Relaxed point defects in SiRh5Cd2B2 (Pmmm)

Each is one defect in a periodic cell, named by the atoms that it adds and removes. Nearby atoms may have rearranged, and its site needn't be the most stable one. Unless it was free, the lattice is the bulk crystal's, which may come from another functional.

One interstitial H atom (B16Cd16HRh40Si8), relaxed in r2SCAN with the lattice free:
81
Lattice="5.725 5.6931 0.0019 0 11.3862 0 0.0053 -28.4656 16.1981" pbc="T T T"
Rh 2.84 2.844 1.389
Rh 2.84 5.691 1.389
Rh 5.702 5.692 1.389
Rh 2.842 8.538 1.391
Rh 5.704 8.54 1.386
Rh 2.842 11.383 1.391
Rh 5.704 11.381 1.386
Rh 5.702 14.229 1.389
Cd 1.408 -4.274 3.476
Cd 1.405 -1.426 3.478
Cd 4.277 -1.426 3.522
Cd 1.408 1.423 3.476
Cd 4.278 1.41 3.484
Cd 1.394 4.268 3.484
Cd 4.268 4.268 3.474
Cd 4.278 7.125 3.484
Rh 2.852 -5.693 5.601
Rh 2.815 -2.865 5.615
Rh 2.815 0.014 5.615
Rh 2.852 2.842 5.601
Rh 5.685 2.851 5.622
Rh 5.685 5.684 5.622
Rh 5.717 -2.881 5.664
Rh 5.717 0.03 5.664
H 3.488 -1.426 6.286
B 1.486 -7.119 6.368
B 1.409 -4.261 6.418
B 1.409 1.41 6.418
B 4.246 -4.25 6.452
B 1.365 -1.426 6.451
B 4.246 1.399 6.452
B 4.279 4.268 6.456
B 5.653 -1.426 7.378
Rh 1.423 -11.378 8.068
Rh 1.408 -8.536 8.083
Rh 4.256 -8.535 8.062
Rh 1.408 -5.702 8.083
Rh 4.256 -5.703 8.062
Rh 1.423 -2.859 8.068
Rh 4.27 -2.866 8.086
Rh 4.27 0.015 8.086
B 1.412 -15.658 9.713
B 1.414 -12.812 9.688
B 4.253 -12.812 9.745
B 1.412 -9.965 9.713
B 4.307 -9.991 9.675
B 4.275 -7.119 9.675
B 4.307 -4.246 9.675
B 1.443 -7.119 9.767
Rh 2.841 -14.232 10.532
Rh 2.841 -11.391 10.532
Rh 2.859 -8.55 10.524
Rh 5.708 -8.544 10.514
Rh 2.859 -5.687 10.524
Rh 5.708 -5.693 10.514
Rh 5.713 -11.391 10.551
Rh 5.713 -2.847 10.551
Cd 1.423 -18.505 12.677
Cd 1.416 -15.657 12.672
Cd 4.278 -15.66 12.672
Cd 1.414 -12.812 12.67
Cd 4.278 -12.812 12.679
Cd 1.416 -9.966 12.672
Cd 4.278 -9.963 12.672
Cd 4.281 -7.119 12.667
Rh 2.847 -22.775 14.768
Rh 2.846 -19.928 14.771
Rh 5.709 -19.928 14.767
Rh 2.846 -17.082 14.771
Rh 5.709 -17.082 14.767
Rh 2.847 -14.235 14.768
Rh 5.71 -14.236 14.771
Rh 5.71 -11.388 14.771
Si 1.417 -24.198 16.174
Si 1.416 -21.352 16.177
Si 4.277 -21.35 16.177
Si 1.415 -18.505 16.179
Si 4.277 -18.505 16.178
Si 1.416 -15.658 16.177
Si 4.277 -15.66 16.177
Si 4.278 -12.812 16.178
